Relaxed point defects in CoNiSi4 (P4/mmm)

Each is one defect in a periodic cell, named by the atoms that it adds and removes. Nearby atoms may have rearranged, and its site needn't be the most stable one. Unless it was free, the lattice is the bulk crystal's, which may come from another functional.

P in place of one Co atom (Co9Ni10PSi40), relaxed in r2SCAN:
60
Lattice="3.7727 7.5453 -5.3296 3.7727 7.5453 5.3296 7.5453 -3.7727 5.3296" pbc="T T T"
Ni 5.66 5.663 -2.658
Ni 5.655 9.433 -2.658
Si 1.918 3.779 -1.306
Si 5.68 3.77 -1.308
Si 3.781 5.658 -1.283
Si 7.539 5.691 -1.306
Si 5.66 7.554 -1.283
Si 7.548 9.453 -1.308
P 0 0 0
Co 3.8 3.771 0
Co 7.595 3.782 0
Co 3.773 7.545 0
Co 7.547 7.573 0
Co 7.536 11.368 0
Si 3.787 1.903 1.312
Si 7.531 1.87 1.312
Si 1.918 3.779 1.306
Si 5.68 3.77 1.308
Si 3.781 5.658 1.283
Si 7.539 5.691 1.306
Si 5.66 7.554 1.283
Si 9.415 7.56 1.312
Si 7.548 9.453 1.308
Si 9.448 11.304 1.312
Si 1.979 0.003 1.412
Si 9.339 3.77 1.412
Si 11.315 5.751 1.412
Si 7.548 13.112 1.412
Ni 5.659 1.886 2.665
Ni 9.435 1.885 2.672
Ni 5.66 5.663 2.658
Ni 9.43 5.655 2.672
Ni 5.655 9.433 2.658
Ni 9.432 9.432 2.665
Si 7.543 -1.794 3.918
Si 3.775 5.567 3.918
Si 5.751 7.548 3.918
Si 13.112 11.315 3.918
Si 5.642 0.014 4.017
Si 7.543 1.865 4.021
Si 5.676 3.758 4.017
Si 9.431 3.764 4.046
Si 7.552 5.627 4.024
Si 11.31 5.66 4.046
Si 9.411 7.548 4.021
Si 13.173 7.539 4.024
Si 7.56 9.448 4.017
Si 11.304 9.415 4.017
Co 7.555 -0.05 5.33
Co 7.544 3.745 5.33
Co 7.495 7.536 5.33
Co 11.291 7.547 5.33
Si 7.543 1.865 6.638
Si 9.431 3.764 6.613
Si 7.552 5.627 6.635
Si 11.31 5.66 6.613
Si 9.411 7.548 6.638
Si 13.173 7.539 6.635
Ni 9.435 1.885 7.987
Ni 9.43 5.655 7.987

P in place of one Ni atom (Co10Ni9PSi40), relaxed in r2SCAN:
60
Lattice="3.7727 7.5453 -5.3296 3.7727 7.5453 5.3296 7.5453 -3.7727 5.3296" pbc="T T T"
Co 3.787 7.558 -5.281
Ni 5.646 5.621 -2.665
P 5.659 9.432 -2.665
Si 1.882 3.759 -1.31
Si 5.647 3.763 -1.289
Si 3.751 5.624 -1.308
Si 7.566 5.632 -1.328
Si 5.66 7.428 -1.279
Si 7.663 9.433 -1.279
Co 3.758 3.76 0.049
Co 7.545 3.773 0
Co 3.787 7.558 -0.049
Co 7.532 7.56 -0.049
Co 7.531 11.305 -0.049
Si 1.887 -0.117 1.279
Si 3.89 1.887 1.279
Si 7.555 1.875 1.289
Si 5.686 3.793 1.328
Si 9.405 3.752 1.328
Si 3.794 5.694 1.308
Si 7.536 5.671 1.289
Si 11.201 5.658 1.279
Si 5.663 7.559 1.31
Si 9.397 7.567 1.308
Si 7.532 9.436 1.31
Si 5.655 11.304 1.31
Si 9.42 11.309 1.289
Si 7.524 13.169 1.308
Ni 5.697 1.873 2.665
Ni 9.423 1.857 2.665
Ni 5.667 5.688 2.665
Ni 9.394 5.672 2.665
Ni 5.659 9.432 2.665
Ni 9.402 9.44 2.665
Si 7.559 -1.89 4.019
Si 5.694 -0.021 4.022
Si 7.555 1.875 4.041
Si 5.686 3.793 4.001
Si 9.405 3.752 4.001
Si 3.794 5.694 4.022
Si 7.536 5.671 4.041
Si 5.663 7.559 4.019
Si 9.397 7.567 4.022
Si 7.532 9.436 4.019
Si 11.297 9.459 4.001
Si 13.216 11.327 4.041
Si 11.201 5.658 4.05
Si 13.203 7.663 4.05
Co 7.545 3.773 5.33
Co 11.331 7.531 5.281
Co 7.558 -0.014 5.379
Co 7.532 7.56 5.379
Si 9.431 0.117 6.609
Si 9.443 3.782 6.618
Si 11.332 5.655 6.64
Si 9.467 7.524 6.638
Si 7.525 1.913 6.658
Si 7.566 5.632 6.658
Ni 9.445 1.924 7.994
Ni 9.461 5.651 7.994

P in place of one Si atom (Co10Ni10PSi39), relaxed in r2SCAN:
60
Lattice="3.7727 7.5453 -5.3296 3.7727 7.5453 5.3296 7.5453 -3.7727 5.3296" pbc="T T T"
Ni 5.658 5.649 -2.669
Ni 5.619 9.432 -2.698
Si 1.886 3.76 -1.296
Si 5.659 3.773 -1.306
Si 3.773 5.651 -1.309
Si 7.541 5.658 -1.313
Si 5.651 7.545 -1.324
Si 7.524 9.44 -1.324
Co 3.777 3.77 0.008
Co 7.541 3.775 0.008
Co 11.319 3.819 0.043
Co 3.773 7.542 -0.003
Co 7.533 7.556 -0.014
Co 7.539 11.33 -0.013
Si 1.921 -0.029 1.309
Si 3.77 1.877 1.306
Si 7.534 1.88 1.314
Si 9.403 3.738 1.322
Si 1.915 3.807 1.322
Si 5.659 3.773 1.323
Si 3.784 5.665 1.314
Si 7.548 5.668 1.306
P 11.318 5.659 1.31
Si 5.658 7.548 1.306
Si 9.397 7.575 1.309
Si 7.541 9.445 1.302
Si 9.432 11.318 1.296
Si 7.537 13.207 1.318
Ni 9.472 5.659 2.632
Ni 5.649 1.875 2.673
Ni 9.418 1.866 2.679
Ni 5.669 5.67 2.673
Ni 5.662 9.433 2.661
Ni 9.432 9.442 2.661
Si 7.545 -1.886 3.991
Si 5.659 -0.009 4.026
Si 7.536 1.86 4.034
Si 5.659 3.773 4.014
Si 9.438 3.769 4.009
Si 3.782 5.686 4.034
Si 7.567 5.65 4.005
Si 9.44 7.546 4.006
Si 13.198 7.549 4.009
Si 5.659 7.554 4.026
Si 7.55 9.433 4.016
Si 11.318 9.44 4.021
Si 13.205 11.331 4.034
Si 11.318 5.659 4.053
Co 7.552 3.761 5.317
Co 7.557 7.534 5.315
Co 11.318 7.548 5.327
Co 7.545 -0.046 5.372
Si 7.554 1.884 6.648
Si 9.433 3.773 6.635
Si 7.55 5.645 6.632
Si 11.318 5.659 6.64
Si 9.432 7.542 6.636
Si 13.203 7.545 6.635
Ni 9.445 1.907 8.008
Ni 9.428 5.658 7.991

Mg in place of one Co atom (Co9MgNi10Si40), relaxed in r2SCAN:
60
Lattice="3.7727 7.5453 -5.3296 3.7727 7.5453 5.3296 7.5453 -3.7727 5.3296" pbc="T T T"
Ni 5.671 5.644 -2.641
Ni 5.674 9.444 -2.641
Si 1.907 3.777 -1.301
Si 5.659 3.76 -1.302
Si 3.775 5.656 -1.287
Si 7.541 5.68 -1.301
Si 5.662 7.548 -1.287
Si 7.558 9.431 -1.302
Mg 0 0 0
Co 3.781 3.769 0
Co 7.545 3.774 0
Co 3.773 7.545 0
Co 7.549 7.554 0
Co 7.543 11.318 0
Si 3.79 1.903 1.312
Si 7.528 1.87 1.312
Si 1.907 3.777 1.301
Si 5.659 3.76 1.302
Si 3.775 5.656 1.287
Si 7.541 5.68 1.301
Si 5.662 7.548 1.287
Si 9.415 7.563 1.312
Si 7.558 9.431 1.302
Si 9.448 11.301 1.312
Si 2.038 0.002 1.44
Si 9.28 3.771 1.44
Si 11.316 5.811 1.44
Si 7.547 13.053 1.44
Ni 5.671 5.644 2.641
Ni 5.674 9.444 2.641
Ni 5.659 1.886 2.665
Ni 9.417 1.874 2.688
Ni 9.42 5.674 2.688
Ni 9.432 9.432 2.665
Si 7.544 -1.735 3.89
Si 3.774 5.507 3.89
Si 5.811 7.547 3.89
Si 13.053 11.316 3.89
Si 5.643 0.017 4.017
Si 7.532 1.887 4.028
Si 5.675 3.755 4.017
Si 9.429 3.77 4.043
Si 7.549 5.638 4.029
Si 11.316 5.662 4.043
Si 13.184 7.541 4.029
Si 9.432 7.558 4.028
Si 7.563 9.448 4.017
Si 11.301 9.415 4.017
Co 7.547 0 5.33
Co 7.542 3.764 5.33
Co 7.546 7.543 5.33
Co 11.31 7.549 5.33
Si 7.532 1.887 6.631
Si 9.429 3.77 6.616
Si 7.549 5.638 6.631
Si 11.316 5.662 6.616
Si 13.184 7.541 6.631
Si 9.432 7.558 6.631
Ni 9.417 1.874 7.971
Ni 9.42 5.674 7.971

Mg in place of one Ni atom (Co10MgNi9Si40), relaxed in r2SCAN:
60
Lattice="3.7727 7.5453 -5.3296 3.7727 7.5453 5.3296 7.5453 -3.7727 5.3296" pbc="T T T"
Ni 5.661 5.609 -2.665
Mg 5.659 9.432 -2.665
Si 1.886 3.767 -1.325
Si 5.663 3.757 -1.304
Si 3.763 5.643 -1.316
Si 7.564 5.64 -1.314
Si 5.66 7.386 -1.234
Si 7.705 9.433 -1.234
Co 3.779 3.777 -0.001
Co 7.545 3.773 0
Co 7.55 7.539 0.001
Co 7.551 11.322 0.001
Si 1.888 -0.16 1.234
Si 3.932 1.888 1.234
Si 11.158 5.658 1.234
Si 7.561 1.891 1.304
Si 5.678 3.791 1.314
Si 9.413 3.754 1.314
Si 3.782 5.675 1.316
Si 7.53 5.655 1.304
Si 5.66 7.551 1.325
Si 9.416 7.555 1.316
Si 7.54 9.432 1.325
Si 5.658 11.313 1.325
Si 9.436 11.302 1.304
Si 7.536 13.188 1.316
Ni 5.709 1.889 2.665
Ni 9.435 1.877 2.665
Ni 5.655 5.668 2.665
Ni 9.382 5.657 2.665
Ni 5.659 9.432 2.665
Ni 9.423 9.428 2.665
Si 7.551 -1.887 4.004
Si 5.675 -0.01 4.014
Si 7.561 1.891 4.026
Si 5.678 3.791 4.015
Si 9.413 3.754 4.015
Si 3.782 5.675 4.014
Si 7.53 5.655 4.026
Si 5.66 7.551 4.004
Si 9.416 7.555 4.014
Si 7.54 9.432 4.004
Si 11.3 9.451 4.015
Si 13.2 11.334 4.026
Si 11.158 5.658 4.096
Si 13.203 7.705 4.096
Co 7.541 0.006 5.328
Co 7.545 3.773 5.33
Co 11.312 3.768 5.331
Co 7.55 7.539 5.328
Co 11.314 7.551 5.331
Co 15.085 11.314 5.328
Si 9.43 0.16 6.563
Si 7.527 1.905 6.644
Si 9.427 3.788 6.633
Si 7.564 5.64 6.644
Si 9.447 7.536 6.646
Si 11.323 5.658 6.655
Ni 9.429 1.936 7.994
Ni 9.441 5.663 7.994

Mg in place of one Si atom (Co10MgNi10Si39), relaxed in r2SCAN:
60
Lattice="3.7727 7.5453 -5.3296 3.7727 7.5453 5.3296 7.5453 -3.7727 5.3296" pbc="T T T"
Ni 5.66 5.66 -2.657
Ni 5.745 9.434 -2.6
Si 1.888 3.775 -1.323
Si 5.659 3.773 -1.318
Si 3.776 5.667 -1.307
Si 7.546 5.657 -1.309
Si 5.65 7.544 -1.301
Si 7.587 9.424 -1.288
Si 5.66 11.315 -1.295
Co 3.779 3.776 -0.016
Co 7.539 3.77 -0.016
Co 3.767 7.535 0.029
Co 7.542 7.536 -0.002
Co 7.558 11.302 0.015
Si 1.889 -0.006 1.307
Si 3.77 1.893 1.306
Si 7.559 1.902 1.311
Si 5.659 3.773 1.288
Si 9.43 3.766 1.294
Si 3.758 5.644 1.311
Si 7.548 5.652 1.306
Mg 11.318 5.659 1.333
Si 5.662 7.532 1.313
Si 9.429 7.551 1.307
Si 7.555 9.414 1.314
Si 5.671 11.319 1.32
Si 9.432 11.318 1.327
Si 7.551 13.201 1.306
Ni 5.668 1.907 2.651
Ni 9.445 1.895 2.664
Ni 5.65 5.639 2.651
Ni 9.346 5.656 2.73
Ni 5.672 9.423 2.653
Ni 9.431 9.431 2.673
Si 7.545 -1.886 3.998
Si 5.656 0.01 4.007
Si 7.553 1.932 3.994
Si 5.659 3.773 4.024
Si 9.431 3.776 4.034
Si 3.765 5.613 3.994
Si 7.503 5.666 4.042
Si 11.318 5.659 4.046
Si 5.661 7.535 4.007
Si 9.441 7.546 4.029
Si 7.545 9.433 4.021
Si 11.315 9.423 4.022
Si 13.202 11.316 4.006
Co 7.543 0.095 5.254
Co 7.533 3.789 5.345
Co 3.775 7.45 5.254
Co 7.549 7.555 5.328
Co 11.324 7.556 5.358
Si 9.433 0.006 6.624
Si 7.54 1.89 6.636
Si 9.42 3.771 6.65
Si 7.536 5.677 6.644
Si 11.318 5.659 6.649
Si 9.429 7.559 6.642
Ni 9.418 1.877 7.993
Ni 9.419 5.667 7.982

Nb in place of one Co atom (Co9NbNi10Si40), relaxed in r2SCAN:
60
Lattice="3.7727 7.5453 -5.3296 3.7727 7.5453 5.3296 7.5453 -3.7727 5.3296" pbc="T T T"
Ni 5.687 5.618 -2.607
Ni 5.7 9.46 -2.607
Si 5.648 3.746 -1.293
Si 1.89 3.763 -1.295
Si 3.768 5.65 -1.288
Si 7.555 5.663 -1.295
Si 5.668 7.54 -1.288
Si 7.572 9.421 -1.293
Nb 0 0 0
Co 3.768 3.762 0
Co 7.518 3.76 0
Co 3.773 7.545 0
Co 7.556 7.541 0
Co 7.558 11.291 0
Si 3.784 1.897 1.315
Si 7.534 1.875 1.315
Si 5.648 3.746 1.293
Si 1.89 3.763 1.295
Si 3.768 5.65 1.288
Si 7.555 5.663 1.295
Si 5.668 7.54 1.288
Si 9.421 7.557 1.315
Si 7.572 9.421 1.293
Si 9.443 11.306 1.315
Si 2.042 0 1.462
Si 9.276 3.772 1.462
Si 11.318 5.814 1.462
Si 7.546 13.049 1.462
Ni 5.687 5.618 2.607
Ni 5.7 9.46 2.607
Ni 5.659 1.886 2.665
Ni 9.391 1.858 2.723
Ni 9.403 5.7 2.723
Ni 9.432 9.432 2.665
Si 7.545 -1.731 3.868
Si 3.773 5.504 3.868
Si 5.814 7.546 3.868
Si 13.049 11.318 3.868
Si 5.648 0.012 4.014
Si 7.518 1.897 4.036
Si 5.67 3.761 4.014
Si 9.422 3.778 4.041
Si 7.536 5.655 4.035
Si 11.323 5.668 4.041
Si 9.442 7.572 4.036
Si 13.201 7.555 4.035
Si 7.557 9.443 4.014
Si 11.306 9.421 4.014
Co 7.533 0.027 5.33
Co 7.535 3.777 5.33
Co 7.572 7.558 5.33
Co 11.322 7.556 5.33
Si 7.518 1.897 6.623
Si 9.422 3.778 6.618
Si 7.536 5.655 6.625
Si 11.323 5.668 6.618
Si 9.442 7.572 6.623
Si 13.201 7.555 6.625
Ni 9.391 1.858 7.937
Ni 9.403 5.7 7.937

Nb in place of one Ni atom (Co10NbNi9Si40), relaxed in r2SCAN:
60
Lattice="3.7727 7.5453 -5.3296 3.7727 7.5453 5.3296 7.5453 -3.7727 5.3296" pbc="T T T"
Ni 5.676 5.611 -2.665
Nb 5.659 9.432 -2.665
Si 1.892 3.781 -1.342
Si 5.681 3.756 -1.324
Si 3.777 5.667 -1.317
Si 7.555 5.65 -1.297
Si 5.659 7.39 -1.2
Si 7.701 9.432 -1.2
Co 3.799 3.789 -0.055
Co 7.545 3.773 0
Co 7.561 7.519 0.055
Co 7.572 11.334 0.055
Si 1.886 -0.155 1.2
Si 3.928 1.886 1.2
Si 11.163 5.659 1.2
Si 7.562 1.908 1.324
Si 5.668 3.782 1.297
Si 9.423 3.763 1.297
Si 7.528 5.637 1.324
Si 3.768 5.651 1.317
Si 5.654 7.537 1.342
Si 9.44 7.541 1.317
Si 7.553 9.426 1.342
Si 5.664 11.326 1.342
Si 9.454 11.301 1.324
Si 7.55 13.213 1.317
Ni 5.707 1.904 2.665
Ni 9.446 1.904 2.665
Ni 5.644 5.641 2.665
Ni 9.384 5.642 2.665
Ni 5.659 9.432 2.665
Ni 9.45 9.417 2.665
Si 7.537 -1.881 3.987
Si 5.651 0.004 4.013
Si 7.562 1.908 4.006
Si 5.668 3.782 4.033
Si 9.423 3.763 4.033
Si 7.528 5.637 4.006
Si 3.768 5.651 4.013
Si 5.654 7.537 3.987
Si 9.44 7.541 4.013
Si 7.553 9.426 3.987
Si 11.309 9.44 4.033
Si 13.182 11.335 4.006
Si 11.163 5.659 4.129
Si 13.204 7.701 4.129
Co 7.529 0.027 5.275
Co 7.545 3.773 5.33
Co 7.561 7.519 5.275
Co 11.291 3.757 5.384
Co 11.302 7.572 5.384
Si 9.432 0.155 6.53
Si 7.536 1.895 6.627
Si 7.555 5.65 6.627
Si 9.423 7.55 6.647
Si 9.41 3.79 6.653
Si 11.31 5.664 6.672
Ni 9.414 1.934 7.994
Ni 9.414 5.674 7.994
Co 11.291 3.757 10.605

Nb in place of one Si atom (Co10NbNi10Si39), relaxed in r2SCAN:
60
Lattice="3.7727 7.5453 -5.3296 3.7727 7.5453 5.3296 7.5453 -3.7727 5.3296" pbc="T T T"
Ni 5.669 5.663 -2.657
Ni 5.718 9.439 -2.625
Si 1.894 3.785 -1.334
Si 5.659 3.773 -1.321
Si 3.78 5.673 -1.312
Si 7.552 5.652 -1.305
Si 5.664 7.539 -1.29
Si 7.572 9.427 -1.298
Si 5.674 11.326 -1.288
Co 3.775 3.785 -0.015
Co 7.543 3.761 -0.015
Co 7.544 7.532 0.005
Co 7.561 11.308 0.014
Si 1.919 -0.022 1.316
Si 3.795 1.9 1.311
Si 7.552 1.888 1.314
Si 9.402 3.746 1.3
Si 1.916 3.8 1.3
Si 5.659 3.773 1.285
Si 7.523 5.645 1.311
Si 3.766 5.657 1.314
Nb 11.318 5.659 1.318
Si 5.659 7.533 1.309
Si 9.399 7.568 1.316
Si 7.542 9.425 1.308
Si 5.672 11.317 1.32
Si 9.432 11.318 1.334
Si 7.56 13.194 1.3
Ni 5.674 1.907 2.655
Ni 9.451 1.893 2.658
Ni 5.644 5.638 2.655
Ni 9.372 5.652 2.704
Ni 5.669 9.42 2.654
Ni 9.421 9.428 2.673
Si 7.545 -1.886 3.958
Si 5.647 0.019 4.004
Si 7.555 1.914 4.002
Si 5.659 3.773 4.027
Si 9.417 3.764 4.042
Si 3.763 5.632 4.002
Si 7.518 5.663 4.032
Si 5.671 7.526 4.004
Si 9.427 7.551 4.039
Si 7.539 9.438 4.025
Si 11.31 9.418 4.018
Si 13.197 11.306 3.996
Si 11.318 5.659 4.061
Co 7.54 0.028 5.291
Co 7.53 3.783 5.344
Co 3.778 7.517 5.291
Co 7.547 7.559 5.335
Co 11.308 3.768 5.35
Co 11.328 7.55 5.35
Si 7.531 1.896 6.63
Si 9.419 3.774 6.649
Si 7.549 5.665 6.638
Si 11.318 5.659 6.644
Si 9.432 7.557 6.639
Ni 9.412 1.88 7.988
Ni 9.421 5.671 7.984

Pd in place of one Co atom (Co9Ni10PdSi40), relaxed in r2SCAN:
60
Lattice="3.7727 7.5453 -5.3296 3.7727 7.5453 5.3296 7.5453 -3.7727 5.3296" pbc="T T T"
Ni 5.669 5.649 -2.653
Ni 5.669 9.442 -2.653
Si 1.889 3.778 -1.303
Si 5.652 3.767 -1.307
Si 3.773 5.659 -1.302
Si 7.54 5.661 -1.303
Si 5.659 7.546 -1.302
Si 7.551 9.425 -1.307
Si 5.657 11.313 -1.303
Pd 0 0 0
Co 3.768 3.774 0
Co 7.527 3.766 0
Co 3.773 7.545 0
Co 7.544 7.54 0
Co 7.552 11.3 0
Si 3.782 1.897 1.31
Si 7.536 1.875 1.31
Si 1.889 3.778 1.303
Si 5.652 3.767 1.307
Si 3.773 5.659 1.302
Si 7.54 5.661 1.303
Si 5.659 7.546 1.302
Si 9.421 7.555 1.31
Si 7.551 9.425 1.307
Si 5.657 11.313 1.303
Si 9.443 11.309 1.31
Si 1.992 0.002 1.385
Si 9.326 3.771 1.385
Si 11.316 5.764 1.385
Si 7.547 13.099 1.385
Ni 5.659 1.886 2.665
Ni 9.422 1.876 2.677
Ni 5.669 5.649 2.653
Ni 9.422 5.669 2.677
Ni 5.669 9.442 2.653
Ni 9.432 9.432 2.665
Si 7.544 -1.781 3.945
Si 3.774 5.554 3.945
Si 5.764 7.547 3.945
Si 13.099 11.316 3.945
Si 5.648 0.009 4.02
Si 7.539 1.893 4.023
Si 5.67 3.763 4.02
Si 9.432 3.772 4.028
Si 7.55 5.657 4.027
Si 11.317 5.659 4.028
Si 9.439 7.551 4.023
Si 7.555 9.443 4.02
Si 11.309 9.421 4.02
Co 7.539 0.018 5.33
Co 7.547 3.777 5.33
Co 11.323 7.544 5.33
Co 7.563 7.552 5.33
Si 7.539 1.893 6.636
Si 9.432 3.772 6.632
Si 7.55 5.657 6.632
Si 11.317 5.659 6.632
Si 9.439 7.551 6.636
Ni 9.422 1.876 7.982
Ni 9.422 5.669 7.982

Pd in place of one Ni atom (Co10Ni9PdSi40), relaxed in r2SCAN:
60
Lattice="3.7727 7.5453 -5.3296 3.7727 7.5453 5.3296 7.5453 -3.7727 5.3296" pbc="T T T"
Ni 5.672 5.648 -2.665
Pd 5.659 9.432 -2.665
Si 5.669 3.768 -1.321
Si 3.778 5.667 -1.317
Si 7.552 5.659 -1.302
Si 5.661 7.466 -1.243
Si 7.625 9.433 -1.243
Co 3.783 3.783 -0.029
Co 7.545 3.773 0
Co 7.556 7.535 0.029
Co 7.556 11.328 0.029
Si 1.888 -0.079 1.243
Si 3.852 1.888 1.243
Si 11.239 5.657 1.243
Si 7.55 1.897 1.321
Si 5.659 3.779 1.302
Si 9.431 3.766 1.302
Si 7.54 5.649 1.321
Si 3.767 5.651 1.317
Si 5.659 7.542 1.328
Si 9.44 7.54 1.317
Si 7.548 9.432 1.328
Si 9.442 11.313 1.321
Si 7.551 13.213 1.317
Ni 5.67 1.899 2.665
Ni 9.443 1.896 2.665
Ni 5.648 5.65 2.665
Ni 9.42 5.646 2.665
Ni 5.659 9.432 2.665
Ni 9.441 9.42 2.665
Si 7.542 -1.886 4.002
Si 5.651 0.006 4.013
Si 9.432 0.003 4.002
Si 7.55 1.897 4.008
Si 5.659 3.779 4.027
Si 9.431 3.766 4.027
Si 7.54 5.649 4.008
Si 3.767 5.651 4.013
Si 5.659 7.542 4.002
Si 9.44 7.54 4.013
Si 7.548 9.432 4.002
Si 11.311 9.432 4.027
Si 13.194 11.323 4.008
Si 11.239 5.657 4.087
Si 13.203 7.625 4.087
Co 7.535 0.011 5.301
Co 7.545 3.773 5.33
Co 7.556 7.535 5.301
Co 11.307 3.762 5.359
Co 11.308 7.556 5.359
Si 9.43 0.079 6.572
Si 7.539 1.887 6.632
Si 7.552 5.659 6.632
Si 9.423 7.551 6.646
Si 9.421 3.778 6.651
Si 11.315 5.659 6.658
Si 13.204 7.548 6.658
Ni 9.419 1.897 7.994
Ni 9.422 5.67 7.994
Co 11.307 3.762 10.63

Pd in place of one Si atom (Co10Ni10PdSi39), relaxed in r2SCAN:
60
Lattice="3.7727 7.5453 -5.3296 3.7727 7.5453 5.3296 7.5453 -3.7727 5.3296" pbc="T T T"
Ni 5.645 5.67 -2.656
Ni 5.791 9.428 -2.569
Si 1.901 3.794 -1.346
Si 5.659 3.773 -1.321
Si 3.77 5.659 -1.301
Si 7.538 5.663 -1.316
Si 5.669 7.532 -1.279
Si 7.604 9.419 -1.279
Si 5.67 11.319 -1.283
Co 3.773 3.763 -0.02
Co 7.545 3.782 -0.02
Co 7.562 7.527 0.01
Co 7.56 11.291 0.021
Si 1.85 0.029 1.31
Si 3.796 1.897 1.309
Si 7.57 1.909 1.3
Si 5.659 3.773 1.285
Si 9.456 3.809 1.294
Si 3.748 5.636 1.3
Si 7.522 5.649 1.309
Si 5.662 7.532 1.312
Si 9.468 7.516 1.31
Si 7.563 9.405 1.324
Si 5.669 11.322 1.32
Si 9.432 11.318 1.332
Si 7.553 13.19 1.291
Pd 11.318 5.659 1.364
Ni 5.683 1.909 2.65
Ni 5.635 5.637 2.65
Ni 9.453 1.918 2.651
Ni 5.668 9.426 2.661
Ni 9.446 9.42 2.673
Ni 9.299 5.662 2.761
Si 7.545 -1.886 4.036
Si 5.654 0.016 3.997
Si 7.559 1.942 3.995
Si 5.659 3.773 4.027
Si 9.421 3.772 4.047
Si 3.759 5.603 3.995
Si 11.318 5.659 4
Si 5.664 7.529 3.997
Si 7.552 9.428 4.013
Si 11.321 9.432 4.029
Si 13.19 11.297 3.983
Si 7.487 5.672 4.051
Si 9.422 7.558 4.05
Co 7.551 0.11 5.223
Co 3.767 7.436 5.223
Co 11.313 3.765 5.342
Co 7.529 7.564 5.339
Co 11.323 7.553 5.342
Co 7.53 3.8 5.35
Si 9.407 -0.036 6.624
Si 7.538 1.901 6.62
Si 11.318 5.659 6.643
Si 9.428 7.558 6.642
Si 9.422 3.769 6.65
Si 7.527 5.686 6.653
Ni 9.411 1.854 7.981
Ni 9.423 5.665 7.991
